Relaxed structures: amorphous SiO2/HfO2 with an oxide layer of 75% Y and 25% Be

Each slab has the added oxide between SiO2 below and HfO2 above. Learned potentials melted, quenched and relaxed it. DFT then relaxed only its middle, for up to 12 steps.

A slab (Be2Hf24O107Si24Y6), relaxed in r2SCAN:
163
Lattice="10.5 0 0 0 10.5 0 0 0 29" pbc="T T F"
O 8.34 2.939 5.29
O 9.342 5.638 5.53
O 2.795 9.296 5.721
O 4.373 0.968 5.878
O 0.444 3.66 5.888
O 0.24 7.899 5.854
Si 9.357 4.074 5.976
O 2.63 5.498 5.995
O 7.881 7.636 6.251
O 5.598 9.187 6.301
O 5.832 3.13 6.419
Si 9.432 7.019 6.397
Si 4.148 9.952 6.426
O 2.979 3.093 6.495
Si 1.805 4.212 6.62
O 5.072 6.774 6.588
Si 1.552 8.604 6.593
Si 4.413 2.364 6.727
Si 7.42 2.819 6.699
Si 6.339 7.835 6.865
Si 3.541 6.37 7.043
O 8.438 3.956 7.374
O 2.469 7.542 7.458
O 0.802 9.751 7.457
O 7.462 1.465 7.632
O 9.897 6.681 7.938
O 3.784 10.035 8.018
O 1.189 4.68 8.077
O 4.423 2.023 8.315
O 3.766 5.393 8.318
O 6.7 7.83 8.442
Si 0.62 0.262 8.696
O 9.77 1.144 8.682
O 1.883 1.278 8.697
Si 3.447 0.871 8.88
Si 0.252 5.694 8.938
Si 8.202 1.289 9.086
O 5.67 4.191 9.595
O 7.98 2.704 9.806
Si 4.38 5.192 9.794
O 7.779 0.012 9.942
O 1.022 6.85 9.939
O 1.007 9.722 9.926
O 9.595 5.128 9.962
Si 6.22 7.62 9.967
O 4.946 6.663 10.21
O 3.831 0.429 10.419
Si 6.74 3.426 10.512
O 9.431 8.525 10.525
O 5.726 9.065 10.492
O 7.489 6.85 10.6
Si 0.538 8.326 10.627
O 3.343 4.801 10.934
Si 8.528 5.698 11.098
Si 8.599 9.766 11.138
O 6.041 2.282 11.366
Si 4.659 9.9 11.397
O 7.37 4.53 11.54
O 9.565 0.391 11.791
Y 2.313 6.243 12.232
O 1.036 8.179 12.155
O 3.866 8.775 12.238
O 7.624 9.259 12.277
O 9.227 6.036 12.447
O 5.335 0.284 12.635
Si 6.176 1.654 12.847
O 9.939 2.792 12.927
Si 9.382 1.321 13.135
O 7.725 1.459 13.451
Y 6.019 5.134 13.521
O 1.129 5.238 13.634
O 4.052 6.22 13.627
O 6.471 7.317 13.584
Si 7.566 8.521 13.72
O 5.678 2.82 13.842
Hf 4.339 8.094 14.109
O 9.033 8.051 14.164
O 10.222 0.603 14.326
Y 1.046 3.213 14.27
Y 0.556 9.022 14.29
Y 9.598 5.868 14.539
O 2.599 8.564 14.722
O 6.99 9.597 14.774
O 7.597 4.669 14.882
O 2.864 2.312 14.979
Y 7.115 2.763 15.666
O 10.37 4.118 15.841
O 5.177 1.185 16.034
Si 4.067 2.403 15.969
O 0.195 7.517 16.005
O 5.269 8.11 16.01
Be 6.351 9.231 16.044
O 4.905 3.832 16.107
O 8.546 2.747 17.536
O 6.611 9.709 17.51
O 3.532 2.274 17.608
O 8.845 6.025 17.668
Hf 9.984 4.199 17.751
O 6.195 5.93 17.763
O 3.699 6.091 17.809
Hf 10.261 7.526 17.864
Hf 5.057 7.668 17.942
O 3.948 9.514 17.893
O 6.079 2.569 17.986
Hf 5.205 0.681 18.082
Hf 5.004 4.368 18.122
O 9.578 9.536 18.082
O 0.784 5.716 18.395
O 0.834 3.066 18.611
Be 10.254 0.233 18.849
O 1.419 8.01 18.984
O 1.281 0.48 19.058
Hf 7.845 9.513 19.248
Hf 2.4 2.319 19.299
Hf 7.621 2.57 19.334
Hf 7.621 6.021 19.303
Hf 2.436 6.157 19.319
O 6.548 7.866 19.342
Hf 2.637 9.515 19.367
O 6.621 0.682 19.551
O 3.487 4.21 19.651
O 6.411 4.313 19.661
O 8.972 4.263 19.745
O 3.845 0.775 19.794
O 9.144 0.813 19.778
O 3.816 7.735 19.817
O 9.025 7.671 19.782
O 2.618 2.502 21.443
O 7.87 2.502 21.434
O 2.619 6.001 21.445
O 7.87 6.001 21.433
O 2.618 9.503 21.444
O 7.869 9.503 21.434
O 5.144 2.497 21.639
O 10.397 2.499 21.634
O 5.144 5.997 21.637
O 10.398 5.999 21.632
O 5.144 9.497 21.639
O 10.396 9.497 21.635
Hf 4.031 0.748 21.931
Hf 9.283 0.748 21.919
Hf 4.031 4.247 21.93
Hf 9.283 4.248 21.918
Hf 4.032 7.747 21.929
Hf 9.284 7.747 21.918
Hf 1.366 2.497 23.026
Hf 6.62 2.497 23.021
Hf 1.365 5.997 23.026
Hf 6.62 5.996 23.02
Hf 1.366 9.496 23.027
Hf 6.62 9.496 23.021
O 0.22 0.748 23.447
O 2.66 0.751 23.403
O 7.913 0.75 23.391
O 0.219 4.249 23.448
O 2.66 4.248 23.402
O 7.913 4.249 23.389
O 0.219 7.746 23.448
O 2.661 7.75 23.4
O 7.912 7.749 23.388
O 5.473 0.747 23.452
O 5.473 4.247 23.451
O 5.473 7.746 23.452

A slab (Be2Hf24O107Si24Y6), relaxed in r2SCAN:
163
Lattice="10.5 0 0 0 10.5 0 0 0 29" pbc="T T F"
O 6.88 1.986 5.394
O 9.453 3.037 5.384
O 0.9 5.006 5.487
O 8.8 5.603 5.608
O 7.811 8.13 5.629
O 8.746 0.333 5.767
O 3.539 5.602 5.785
O 6.226 5.941 5.887
O 4.389 0.881 6.046
Si 8.409 1.913 5.97
Si 9.922 4.499 6.004
O 1.839 7.519 5.998
O 4.967 3.49 6.093
Si 7.684 6.596 6.231
Si 5.539 1.998 6.317
Si 2.026 5.938 6.251
O 10.185 8.838 6.316
O 2.057 10.131 6.298
Si 4.941 5.082 6.404
Si 8.664 9.329 6.377
Si 1.22 8.806 6.741
Si 3.386 0.126 7.088
O 8.416 2.32 7.541
O 10.035 4.465 7.633
O 7.998 6.759 7.845
O 3.985 9.291 7.774
O 5.978 1.661 7.863
O 1.813 5.718 7.852
O 8.048 9.364 7.898
O 4.933 5.23 8.007
O 3.024 1.074 8.331
O 1.68 3.224 8.43
O 1.264 8.725 8.362
Si 0.859 4.606 8.547
O 5.887 7.891 8.556
Si 7.259 2.281 8.656
Si 7.469 8.053 8.697
O 0.67 0.852 9.133
Si 4.512 8.521 9.075
Si 1.956 1.833 9.211
Si 4.563 5.779 9.479
O 3.726 7.188 9.471
Si 0.785 9.766 9.53
O 7.74 0.933 9.602
O 6.952 3.458 9.647
O 9.791 9.438 9.927
O 0.405 4.831 10.078
O 3.496 4.802 10.241
O 7.548 8.634 10.244
O 4.416 9.644 10.274
Si 8.393 10.162 10.342
O 5.796 5.884 10.552
O 2.764 1.573 10.656
O 1.854 9.634 10.753
Si 3.203 0.003 11.019
Y 6.294 3.858 11.637
Si 0.283 4.211 11.598
O 0.084 2.655 11.816
O 8.576 0.078 11.88
Si 3.305 4.972 11.851
Y 6.302 7.383 12.197
O 1.781 4.59 12.262
O 9.669 5.084 12.405
O 3.668 6.463 12.433
O 4.24 3.838 12.531
O 6.282 9.668 12.547
O 3.693 0.096 12.557
Be 7.852 9.65 12.899
O 7.934 3.151 13.018
O 7.116 5.5 12.955
O 8.216 8.036 13.011
Si 8.449 4.669 13.417
Si 4.954 9.956 13.416
Y 9.339 1.469 13.533
O 4.59 8.371 13.746
Y 2.434 2.953 13.913
Si 3.47 7.147 13.974
O 2.031 7.739 14.289
O 8.607 9.983 14.347
O 0.628 2.049 14.513
O 5.28 0.509 14.552
Si 8.688 8.365 14.553
O 8.925 4.742 14.957
O 4.02 6.085 15.015
O 1.466 4.455 15.149
O 9.951 7.581 15.149
Be 0.965 7.393 15.329
O 7.498 7.869 15.552
O 3.652 2.94 15.675
O 8.912 1.966 15.921
Hf 10.415 3.432 15.914
Hf 4.759 1.405 16.273
O 3.21 0.051 16.473
Y 3.068 5.053 16.597
Y 8.664 6.164 16.812
O 1.484 7.05 16.779
O 6.294 2.565 17.009
O 4.673 8.215 17.113
Hf 6.665 8.566 17.269
O 6.031 0.043 17.351
O 0.998 2.621 17.418
O 10.168 4.783 17.531
Hf 2.78 8.63 17.48
Hf 7.956 1.333 17.561
O 0.947 9.962 17.584
O 6.75 6.604 17.743
O 8.339 9.709 17.745
Hf 2.175 1.084 18.031
O 4.592 4.648 18.119
O 9.617 7.484 18.309
O 4.145 1.744 18.374
O 8.224 3.18 18.581
O 3.084 6.765 18.614
Hf 0.826 6.531 18.833
O 9.521 1.094 18.865
Hf 5.908 3.261 18.887
Hf 10.041 9.582 18.918
Hf 5.143 6.438 19.034
O 3.215 9.859 18.998
Hf 10.257 3.077 19.132
Hf 5.09 10.389 19.234
O 6.044 8.528 19.406
O 6.471 1.363 19.617
O 1.06 4.718 19.641
O 1.125 8.353 19.618
O 1.303 1.573 19.704
O 6.427 4.994 19.73
O 5.153 3.133 21.271
O 10.403 3.128 21.263
O 5.153 6.633 21.27
O 10.401 6.632 21.263
O 5.155 10.136 21.271
O 10.404 10.133 21.267
O 2.433 3.135 21.459
O 7.682 3.136 21.465
O 2.433 6.633 21.463
O 7.683 6.637 21.47
O 2.434 10.132 21.462
O 7.684 10.138 21.465
Hf 1.319 1.383 21.744
Hf 1.321 4.882 21.745
Hf 1.321 8.383 21.747
Hf 6.568 1.386 21.754
Hf 6.571 4.886 21.755
Hf 6.571 8.387 21.753
Hf 3.904 3.133 22.854
Hf 9.158 3.133 22.852
Hf 3.907 6.632 22.855
Hf 9.161 6.633 22.855
Hf 3.906 10.133 22.854
Hf 9.158 10.135 22.854
O 5.204 1.383 23.231
O 10.456 1.384 23.223
O 5.205 4.884 23.23
O 10.456 4.881 23.22
O 5.205 8.383 23.227
O 10.456 8.378 23.223
O 2.761 1.385 23.27
O 8.013 1.387 23.279
O 2.761 4.883 23.276
O 8.015 4.884 23.281
O 2.762 8.384 23.277
O 8.014 8.389 23.28

A slab (Be2Hf24O107Si24Y6), relaxed in r2SCAN:
163
Lattice="10.5 0 0 0 10.5 0 0 0 29" pbc="T T F"
O 8.882 0.385 5.089
O 0.942 1.291 5.183
O 3.593 0.827 5.316
O 0.524 9.231 5.312
O 6.196 0.616 5.402
O 0.556 6.672 5.544
Si 10.387 0.167 5.669
O 2.601 3.229 5.825
Si 7.65 1.052 5.935
Si 2.325 1.642 5.926
O 7.774 2.646 5.882
O 9.667 4.363 6.041
O 2.803 8.039 6.048
O 5.389 7.23 6.231
Si 1.197 8.036 6.165
Si 4.857 0.524 6.3
O 7.023 5.058 6.305
O 4.294 5.002 6.636
Si 0.125 5.529 6.61
Si 8.195 3.984 6.661
Si 5.708 5.776 6.893
Si 4.173 8.086 6.909
Si 2.924 4.26 7.04
O 4.696 9.592 7.001
O 10.269 0.291 7.28
O 1.544 5.079 7.27
O 7.701 0.554 7.487
O 2.305 1.253 7.529
O 4.858 1.587 7.558
O 9.619 6.216 7.704
O 0.794 8.129 7.762
O 8.791 8.791 8.184
Si 8.999 10.402 8.19
O 8.339 3.732 8.258
Si 3.509 1.893 8.435
O 3.242 3.494 8.445
O 3.883 7.493 8.403
Si 9.894 7.629 8.44
O 5.988 5.991 8.481
Si 4.76 6.571 9.421
O 8.989 0.436 9.719
Si 8.998 3.672 9.741
O 3.717 1.255 9.844
O 0.077 3.173 9.841
O 9.933 7.404 10.034
O 4.103 5.267 10.072
O 8.771 5.08 10.553
O 8.173 2.704 10.745
O 5.032 7.511 10.714
O 6.446 0.729 10.847
Si 8.01 1.045 10.896
Si 1.058 2.787 11.133
O 2.337 3.735 11.161
Si 9.21 6.538 11.177
Si 3.264 0.717 11.27
O 1.669 1.206 11.326
Si 3.103 5.156 11.345
O 2.132 6.419 11.325
O 3.718 9.664 11.325
O 7.923 7.325 11.819
Be 5.71 1.38 12.001
Si 4.383 8.317 11.954
O 8.643 0.699 12.338
O 4.165 1.443 12.392
O 10.149 6.125 12.403
O 0.174 2.842 12.456
O 0.761 9.163 12.519
O 3.987 5.127 12.722
Hf 1.298 7.38 12.924
Y 8.94 3.985 13.049
O 5.746 8.202 12.97
Si 6.961 7.05 13.108
O 3.326 8 13.149
O 6.434 1.894 13.221
Y 0.11 0.52 13.255
O 6.886 5.434 13.322
Si 3.586 5.271 14.32
O 2.011 5.75 14.288
Hf 7.668 0.95 14.479
O 9.185 2.299 14.55
O 8.941 9.879 14.473
Y 4.653 2.033 14.628
O 7.429 7.392 14.674
O 9.213 5.25 14.798
O 0.44 7.609 14.819
O 3.199 0.307 15.039
O 3.706 3.853 15.043
Y 4.517 8.817 15.031
O 6.634 3.343 15.244
O 4.486 6.384 15.151
O 5.977 10.497 15.218
Hf 9.143 8.174 15.431
O 0.588 0.664 15.529
Hf 7.315 5.191 15.463
Hf 0.665 5.74 15.899
Si 2.057 0.402 16.194
O 0.638 3.798 16.152
Hf 10.031 2.283 16.471
O 7.815 1.334 16.645
O 8.56 3.972 16.962
O 9.74 6.78 17.037
O 5.307 8.344 16.961
O 2.133 1.75 17.132
O 8.481 8.954 17.095
O 2.203 9.54 17.056
O 6.225 5.045 17.192
O 2.208 6.099 17.181
O 4.949 2.023 17.345
Hf 6.716 2.982 17.327
Y 4.507 6.365 17.463
Y 6.603 9.986 17.494
O 9.897 2.222 18.518
Hf 3.368 2.406 18.514
Hf 9.168 7.915 18.806
Hf 9.13 4.244 18.914
O 3.552 4.434 18.966
O 3.393 7.662 19.105
Hf 1.938 9.391 19.056
O 0.161 10.228 19.089
O 3.357 0.551 19.209
O 7.433 2.948 19.211
O 0.503 4.693 19.155
Hf 1.886 6.021 19.17
O 0.699 7.677 19.245
O 8.163 6.117 19.257
O 7.674 9.365 19.315
Be 9.794 0.955 19.433
O 5.221 2.475 20.305
O 5.373 6.038 20.32
O 5.301 9.522 20.414
O 8.851 0.927 20.771
O 2.891 2.57 20.93
O 8.74 4.216 20.925
O 8.814 7.841 20.903
Hf 4.352 0.737 21.034
Hf 4.363 4.278 20.985
O 2.89 5.973 21.006
Hf 4.374 7.775 20.971
O 2.821 9.432 20.999
Hf 7.266 2.525 21.249
Hf 7.266 6.029 21.249
Hf 7.266 9.526 21.252
O 6.376 0.776 21.874
O 0.351 2.516 21.906
O 6.378 4.276 21.867
O 0.35 6.022 21.908
O 6.375 7.776 21.876
O 0.35 9.52 21.917
Hf 9.788 0.774 22.622
Hf 9.79 4.274 22.609
Hf 9.788 7.774 22.618
O 3.428 0.772 22.795
Hf 2.102 2.521 22.842
O 3.43 4.276 22.794
Hf 2.103 6.023 22.844
O 3.433 7.774 22.805
Hf 2.103 9.52 22.848
O 8.574 2.524 22.968
O 8.572 6.018 22.964
O 8.572 9.52 22.975
O 1.063 0.774 23.691
O 1.063 4.269 23.682
O 1.062 7.769 23.689

A slab (Be2Hf24O107Si24Y6), relaxed in r2SCAN:
163
Lattice="10.5 0 0 0 10.5 0 0 0 29" pbc="T T F"
O 8.595 2.858 5.4
O 0.786 3.398 5.576
O 10.207 0.818 5.664
O 5.875 2.416 5.721
O 2.65 5.409 5.739
O 3.262 2.797 5.875
O 3.583 8.041 5.948
O 1.741 9.798 5.94
Si 10.053 2.413 6.002
O 4.184 0.282 6.16
Si 7.246 3.088 6.301
Si 2.167 3.931 6.279
Si 4.482 1.883 6.405
O 9.866 8.601 6.359
O 5.073 6.066 6.512
Si 3.209 9.513 6.536
Si 0.245 10.005 6.474
O 7.181 4.684 6.584
Si 3.532 6.531 6.552
O 7.477 7.368 6.55
Si 6.567 6.095 7.087
Si 8.673 8.107 7.382
O 10.048 2.59 7.612
O 7.49 2.323 7.71
O 2.063 4.099 7.914
O 4.572 2.184 7.995
O 2.935 6.519 8.073
O 3.147 9.309 8.138
O 0.291 10.341 8.065
O 8.343 9.506 8.177
Si 8.811 2.454 8.632
O 6.499 6.269 8.708
O 8.938 7.068 8.652
Si 2.335 5.307 8.985
Si 9.527 10.202 9.074
O 9.049 3.824 9.429
O 8.937 1.143 9.532
O 4.908 0.183 9.582
Si 4.572 1.772 9.561
O 0.78 5.539 9.575
Si 3.794 9.492 9.604
Si 7.703 6.794 9.691
O 3.074 1.87 10.209
O 3.26 4.793 10.201
Si 9.949 4.898 10.242
O 4.55 8.232 10.258
O 5.593 2.642 10.48
O 9.901 9.517 10.492
O 2.529 9.854 10.555
O 8.605 5.857 10.673
O 7.07 7.867 10.685
Si 2.363 0.831 11.245
O 0.761 1.183 11.324
Si 5.687 8.245 11.462
O 10.122 4.404 11.747
Si 3.359 4.57 11.833
Si 10.195 10.463 11.791
Si 6.03 3.278 11.938
O 7.569 3.689 11.979
O 5.065 4.693 12.105
Be 8.437 4.985 12.087
O 5.746 9.603 12.314
O 8.93 0.754 12.413
O 2.446 5.747 12.43
O 3.069 3.187 12.572
O 5.117 7.223 12.59
O 3.053 0.556 12.686
O 0.518 9.758 12.976
Y 9.832 2.727 13.08
O 5.708 2.314 13.19
O 0.1 6.889 13.235
Be 5.44 5.88 13.251
O 8.236 5.755 13.377
O 8.335 8.374 13.419
Y 3.717 8.995 13.64
Si 1.426 6.051 13.71
Y 7.42 10.209 13.796
Si 9.109 7.06 13.892
Hf 3.919 1.876 14.014
O 0.806 1.633 14.362
O 1.001 4.679 14.44
Si 0.56 0.015 14.47
O 2.339 7.164 14.493
O 5.688 5.528 14.674
O 4.813 0.166 14.765
O 8.971 3.165 14.924
O 1.917 9.858 15.073
O 9.597 10.27 15.111
Y 7.791 4.891 15.509
O 9.137 6.769 15.511
O 4.246 8.303 15.612
O 3.457 2.612 15.75
Y 0.446 3.306 16.047
O 7.184 9.892 15.959
Hf 2.077 8.204 16.332
Y 4.797 6.222 16.514
Hf 5.324 9.748 16.661
O 1.567 6.438 17.028
O 0.244 8.693 16.974
Hf 8.963 9.831 17.093
O 9.504 4.725 17.245
O 6.517 5.119 17.234
O 10.033 1.006 17.536
O 5.258 1.155 17.543
Hf 10.147 6.743 17.55
O 5.904 8.02 17.578
Hf 3.62 2.619 17.756
O 1.619 2.905 17.82
O 3.229 8.898 17.831
O 4.139 4.55 17.852
O 8.589 8.029 18.075
O 7.567 10.3 18.648
O 2.785 0.954 18.742
Hf 0.762 1.403 18.988
O 7.375 3.107 19.11
Hf 5.808 4.684 19.09
Hf 8.981 4.461 19.225
Hf 6.383 1.253 19.251
Hf 6.92 7.838 19.262
O 7.552 5.936 19.413
O 10.214 6.13 19.467
O 4.91 2.814 19.632
Hf 2.932 9.665 19.561
O 10.23 2.948 19.744
O 5.2 6.537 19.696
O 0.914 9.966 19.705
O 5.054 9.992 19.732
O 3.599 1.17 21.327
O 8.849 1.176 21.321
O 3.595 4.674 21.325
O 8.844 4.676 21.322
O 3.598 8.174 21.328
O 8.847 8.168 21.325
O 0.875 1.169 21.523
O 6.127 1.17 21.514
O 0.873 4.67 21.528
O 6.122 4.67 21.515
O 0.874 8.164 21.526
O 6.124 8.171 21.516
Hf 5.009 2.92 21.806
Hf 10.26 2.92 21.809
Hf 5.008 6.42 21.805
Hf 10.258 6.417 21.815
Hf 5.008 9.921 21.809
Hf 10.262 9.918 21.808
Hf 2.346 1.168 22.913
Hf 7.596 1.17 22.904
Hf 2.347 4.668 22.914
Hf 7.593 4.67 22.906
Hf 2.346 8.167 22.915
Hf 7.593 8.169 22.907
O 1.197 2.918 23.339
O 3.639 2.919 23.279
O 6.446 2.92 23.332
O 8.887 2.922 23.277
O 1.199 6.417 23.346
O 3.642 6.42 23.282
O 6.446 6.42 23.331
O 8.887 6.419 23.286
O 1.197 9.916 23.338
O 3.639 9.922 23.285
O 6.447 9.921 23.333
O 8.887 9.923 23.275

A slab (Be2Hf24O107Si24Y6), relaxed in r2SCAN:
163
Lattice="10.5 0 0 0 10.5 0 0 0 29" pbc="T T F"
O 2.804 2.815 5.481
O 8.186 3.61 5.462
O 5.684 2.677 5.628
O 4.209 0.537 5.692
O 9.304 6.249 5.719
O 7.726 0.898 5.846
O 0.268 4.088 5.802
O 0.856 7.983 5.904
Si 4.201 2.12 6.054
Si 7.235 2.443 6.137
Si 9.264 4.665 6.135
O 8.827 8.846 6.145
O 6.186 9.282 6.125
O 3.549 8.567 6.212
Si 1.425 3.113 6.373
Si 9.853 7.605 6.455
Si 4.667 9.713 6.513
Si 7.643 9.903 6.538
O 0.707 1.694 6.766
Si 2.077 8.446 6.887
O 1.689 9.894 7.492
O 4.124 2.274 7.66
O 8.797 4.752 7.69
O 7.365 2.613 7.759
O 1.978 3.761 7.758
Si 0.971 0.713 8.049
O 2.145 7.383 8.12
O 10.065 7.369 8.081
O 4.688 10.034 8.101
O 7.71 10.076 8.148
Si 2.926 2.761 8.627
Si 7.881 3.848 8.677
O 10.11 0.345 8.812
O 1.993 1.491 9.057
Si 0.854 7.152 9.084
Si 8.558 0.285 9.334
O 6.717 4.682 9.364
O 0.763 5.567 9.507
Si 4.809 9.659 9.675
O 8.216 1.746 9.858
O 3.309 3.627 9.927
O 9.091 4.038 9.964
O 5.924 8.519 10.066
O 3.303 9.251 10.207
O 0.388 8.017 10.393
O 5.337 0.462 10.451
Si 10.379 4.821 10.631
O 8.257 9.845 10.649
O 5.736 2.872 10.859
Si 6.299 4.373 10.895
O 8.226 7.393 10.991
Si 3.582 4.63 11.134
O 5.037 5.328 11.104
Si 7.198 8.65 11.085
O 2.625 5.919 11.328
Si 9.768 7.572 11.55
Si 5.742 1.465 11.635
O 0.412 3.657 11.639
Si 2.779 9.449 11.736
Y 8.923 2.483 11.761
O 10.109 5.969 11.805
O 1.681 0.123 11.928
O 7.419 4.349 12.048
O 7.13 1.24 12.412
O 2.111 8.111 12.446
O 3.39 3.939 12.588
O 6.738 8.851 12.647
O 4.089 9.664 12.604
O 4.551 1.574 12.721
Si 2.83 6.682 12.752
O 9.82 8.468 12.888
O 10.076 1.096 13.222
Si 1.158 0.748 13.344
O 4.358 6.777 13.284
Si 3.657 2.631 13.496
Be 7.646 4.333 13.574
O 2.138 2.04 13.701
Y 0.469 4.444 13.831
Y 8.147 10.271 13.799
O 8.904 3.513 13.923
O 2.023 6.042 13.996
Hf 4.936 8.663 14.056
O 6.897 5.156 14.589
O 9.89 6.189 14.648
O 1.385 10.25 14.597
Y 0.797 7.948 14.656
O 4.424 3.145 14.811
Y 4.761 5.464 15.137
O 3.197 8.538 15.085
Hf 8.093 6.709 15.243
O 7.527 1.341 15.305
O 5.619 10.081 15.297
O 5.998 7.437 15.433
O 8.179 8.758 15.359
Be 2.642 9.874 15.496
O 0.585 3.112 15.594
Hf 9.045 2.47 15.784
Y 5.215 1.579 16.451
O 3.088 0.344 16.593
O 10.095 0.94 16.701
O 0.348 8.496 16.671
Hf 6.58 8.979 16.757
Hf 1.474 1.832 16.892
O 8.306 3.597 17.133
O 4.264 6.099 17.065
O 8.341 6.642 17.106
O 3.412 2.785 17.203
O 7.984 10.082 17.76
Hf 10.098 9.701 17.914
O 5.329 10.271 17.948
O 6.275 2.146 18.449
O 1.353 0.031 18.456
O 1.143 2.885 18.484
O 6.406 7.881 18.501
Hf 4.814 6.566 18.816
Hf 3.296 10.195 18.761
Hf 7.692 3.578 19
O 6.492 5.292 19.017
Hf 8.114 6.76 19.045
Hf 2.942 3.285 19.065
Hf 7.034 0.452 19.238
O 3.838 8.403 19.431
O 9.248 8.458 19.435
O 8.612 1.63 19.526
O 3.748 1.475 19.567
O 3.754 5.028 19.572
O 9.05 5.041 19.552
O 2.505 3.287 21.18
O 7.756 3.295 21.183
O 2.511 6.793 21.179
O 7.759 6.792 21.184
O 2.509 10.299 21.183
O 7.76 10.292 21.183
O 5.034 3.29 21.377
O 10.284 3.293 21.379
O 5.037 6.793 21.38
O 10.287 6.791 21.373
O 5.038 10.293 21.374
O 10.286 10.292 21.381
Hf 3.919 1.541 21.667
Hf 9.172 1.542 21.667
Hf 3.923 5.041 21.663
Hf 9.17 5.042 21.667
Hf 3.924 8.543 21.665
Hf 9.172 8.541 21.667
Hf 1.257 3.291 22.766
Hf 6.505 3.291 22.767
Hf 1.258 6.79 22.762
Hf 6.509 6.791 22.77
Hf 1.258 10.292 22.768
Hf 6.507 10.292 22.767
O 2.551 1.543 23.142
O 7.799 1.544 23.138
O 2.552 5.041 23.133
O 7.802 5.043 23.142
O 2.552 8.543 23.134
O 7.802 8.542 23.14
O 0.109 1.542 23.194
O 5.358 1.541 23.193
O 0.111 5.044 23.192
O 5.36 5.042 23.192
O 0.111 8.539 23.193
O 5.361 8.545 23.195

A slab (Be2Hf24O107Si24Y6), relaxed in r2SCAN:
163
Lattice="10.5 0 0 0 10.5 0 0 0 29" pbc="T T F"
O 7.322 1.73 5.376
O 6.641 9.567 5.455
O 9.236 10.458 5.484
O 7.495 7.1 5.642
O 0.609 8.67 5.601
O 7.77 4.581 5.693
O 1.306 0.767 5.844
Si 7.697 0.242 5.928
O 10.034 6.24 5.907
O 4.83 7.526 6.043
O 2.22 6.694 6.101
Si 0.179 10.134 6.139
Si 6.352 8.117 6.188
O 3.028 2.708 6.314
Si 7.357 3.101 6.282
Si 8.454 5.959 6.284
O 4.219 4.967 6.404
Si 0.727 7.261 6.401
Si 3.73 6.478 6.668
O 5.844 3.1 6.899
Si 1.938 1.7 7.016
Si 4.263 3.494 7.071
O 8.655 2.882 7.211
O 7.672 0.173 7.562
O 0.671 2.4 7.817
O 6.643 8.289 7.77
O 0.143 10.117 7.769
O 8.443 6.073 7.917
O 0.541 7.594 8.002
O 2.887 0.908 8.103
O 3.634 6.554 8.265
Si 9.725 2.888 8.398
Si 7.491 9.409 8.571
O 3.903 3.24 8.663
Si 0.024 8.908 8.85
O 10.012 4.357 9.033
O 8.921 8.834 9.109
Si 3.42 1.805 9.366
Si 9.181 5.721 9.377
O 9.228 1.843 9.523
O 4.845 1.199 9.842
Si 3.769 6.669 9.899
O 6.716 9.824 9.867
O 0.971 8.999 10.134
O 10.201 6.697 10.209
O 4.416 8.144 10.32
O 4.666 5.483 10.46
O 2.371 1.744 10.555
O 8.02 5.609 10.568
O 2.284 6.725 10.629
Si 5.965 0.458 10.684
O 7.041 1.604 11.043
Si 8.702 1.648 11.045
Si 0.911 7.482 10.993
Y 5.933 4.065 11.335
Y 1.327 0.238 11.679
O 9.475 0.41 11.703
O 8.755 3.113 11.718
Si 4.502 8.794 11.797
O 5.44 10.133 11.951
Si 8.213 5.997 12.223
O 3.051 9.377 12.317
O 0.519 8.08 12.403
O 4.823 2.966 12.707
O 9.508 5.191 12.837
O 6.842 5.343 12.846
O 8.12 7.505 12.767
O 4.917 7.797 12.986
Si 9.306 3.588 13.195
O 0.059 2.562 13.403
Y 9.416 9.157 13.644
O 0.916 0.105 13.78
O 2.485 6.748 14.196
Hf 3.226 8.476 14.245
Si 4.572 2.961 14.28
O 8.23 3.33 14.319
Si 0.081 1.309 14.52
Y 6.493 7.022 14.536
O 3.039 3.402 14.642
O 9.186 0.613 14.928
Be 7.242 4.219 15.018
O 4.949 1.608 15.135
O 5.678 3.916 15.092
O 0.782 4.729 15.303
O 10.151 8.027 15.31
O 7.662 8.715 15.311
O 4.867 8.424 15.463
Si 1.731 3.444 15.619
O 0.952 2.009 15.69
Hf 1.116 6.689 15.654
O 7.71 5.452 15.855
Y 6.177 10.387 15.872
O 2.311 8.685 16.002
Be 5.62 2.703 16.322
O 6.842 1.958 16.992
Hf 8.944 8.444 16.997
O 2.193 3.637 17.154
O 2.311 6.44 17.283
O 10.208 6.642 17.354
O 4.835 3.375 17.502
Hf 3.699 8.315 17.465
O 4.774 10.036 17.519
O 10.044 10.094 17.505
O 9.455 3.14 17.559
Hf 8.811 5.069 17.638
O 4.836 6.546 17.584
O 7.488 9.921 17.68
Hf 8.722 1.249 17.88
Hf 3.547 4.904 17.997
O 7.769 7.138 18.087
O 1.998 1.13 18.803
O 7.264 4.665 18.812
O 2.22 8.49 18.865
Y 0.94 3.008 18.96
Hf 6.072 2.962 19.049
Hf 6.184 6.495 19.099
Hf 0.92 6.655 19.102
Hf 0.899 10.119 19.097
Hf 5.989 10.287 19.126
O 7.395 1.396 19.388
O 2.187 4.983 19.419
O 10.026 5.079 19.419
O 9.983 1.255 19.526
O 5.184 8.344 19.482
O 4.855 1.372 19.584
O 4.891 4.838 19.596
O 10.165 8.271 19.571
O 0.772 3.1 21.211
O 6.021 3.105 21.204
O 0.774 6.606 21.209
O 6.022 6.601 21.202
O 0.774 10.102 21.214
O 6.023 10.102 21.204
O 3.491 3.103 21.395
O 8.746 3.104 21.403
O 3.496 6.603 21.403
O 8.745 6.606 21.398
O 3.495 10.106 21.396
O 8.748 10.103 21.404
Hf 4.611 1.355 21.683
Hf 9.863 1.354 21.695
Hf 4.609 4.853 21.685
Hf 9.859 4.856 21.689
Hf 4.612 8.355 21.683
Hf 9.864 8.353 21.694
Hf 2.025 3.101 22.793
Hf 7.272 3.103 22.79
Hf 2.025 6.603 22.794
Hf 7.272 6.603 22.788
Hf 2.03 10.103 22.795
Hf 7.275 10.102 22.79
O 0.731 1.354 23.171
O 3.175 1.353 23.212
O 5.979 1.356 23.157
O 8.42 1.353 23.216
O 3.17 4.849 23.214
O 0.728 4.857 23.162
O 5.975 4.854 23.16
O 8.418 4.856 23.213
O 0.733 8.352 23.169
O 3.176 8.356 23.213
O 5.98 8.354 23.158
O 8.421 8.351 23.217
